Relaxed crystal structures

ScNiSi (P-62m), relaxed in r2SCAN:
{"group": "P-62m", "cell": {"a": 6.231, "c": 3.907}, "sites": [["Sc", "3f", 0.4343, 0, 0], ["Si", "1a", 0, 0, 0], ["Si", "2d", "1/3", "2/3", 0.5], ["Ni", "3g", 0.7637, 0, 0.5]]}

Sc3Ni3BeSi2 (P-62m), relaxed in r2SCAN:
{"group": "P-62m", "cell": {"a": 6.236, "c": 3.814}, "sites": [["Sc", "3f", 0.4112, 0, 0], ["Be", "1a", 0, 0, 0], ["Si", "2d", "1/3", "2/3", 0.5], ["Ni", "3g", 0.7681, 0, 0.5]]}

Ti3Ni3BeSi2 (P-62m), relaxed in r2SCAN:
{"group": "P-62m", "cell": {"a": 5.992, "c": 3.61}, "sites": [["Ti", "3f", 0.4095, 0, 0], ["Be", "1a", 0, 0, 0], ["Si", "2d", "1/3", "2/3", 0.5], ["Ni", "3g", 0.7598, 0, 0.5]]}

Ti3Ni3AlSi2 (P-62m), relaxed in r2SCAN:
{"group": "P-62m", "cell": {"a": 6.037, "c": 3.789}, "sites": [["Ti", "3f", 0.4441, 0, 0], ["Al", "1a", 0, 0, 0], ["Si", "2d", "1/3", "2/3", 0.5], ["Ni", "3g", 0.7489, 0, 0.5]]}

V3Ni3BeSi2 (P-62m), relaxed in r2SCAN:
{"group": "P-62m", "cell": {"a": 5.9, "c": 3.462}, "sites": [["V", "3f", 0.4104, 0, 0], ["Be", "1a", 0, 0, 0], ["Si", "2d", "1/3", "2/3", 0.5], ["Ni", "3g", 0.7563, 0, 0.5]]}

NiAl2 (P-62m), relaxed in r2SCAN:
{"group": "P-62m", "cell": {"a": 6.888, "c": 2.87}, "sites": [["Al", "3f", 0.3786, 0, 0], ["Ni", "1a", 0, 0, 0], ["Ni", "2d", "1/3", "2/3", 0.5], ["Al", "3g", 0.7221, 0, 0.5]]}

Sc3Ni3AlSi2 (P-62m), relaxed in r2SCAN:
{"group": "P-62m", "cell": {"a": 6.285, "c": 3.951}, "sites": [["Sc", "3f", 0.4426, 0, 0], ["Al", "1a", 0, 0, 0], ["Si", "2d", "1/3", "2/3", 0.5], ["Ni", "3g", 0.7594, 0, 0.5]]}

TiNiSi (P-62m), relaxed in r2SCAN:
{"group": "P-62m", "cell": {"a": 6.055, "c": 3.669}, "sites": [["Ti", "3f", 0.4251, 0, 0], ["Si", "1a", 0, 0, 0], ["Si", "2d", "1/3", "2/3", 0.5], ["Ni", "3g", 0.7529, 0, 0.5]]}

Ti3Ni3ZnSi2 (P-62m), relaxed in r2SCAN:
{"group": "P-62m", "cell": {"a": 6.044, "c": 3.748}, "sites": [["Ti", "3f", 0.4283, 0, 0], ["Zn", "1a", 0, 0, 0], ["Si", "2d", "1/3", "2/3", 0.5], ["Ni", "3g", 0.7479, 0, 0.5]]}
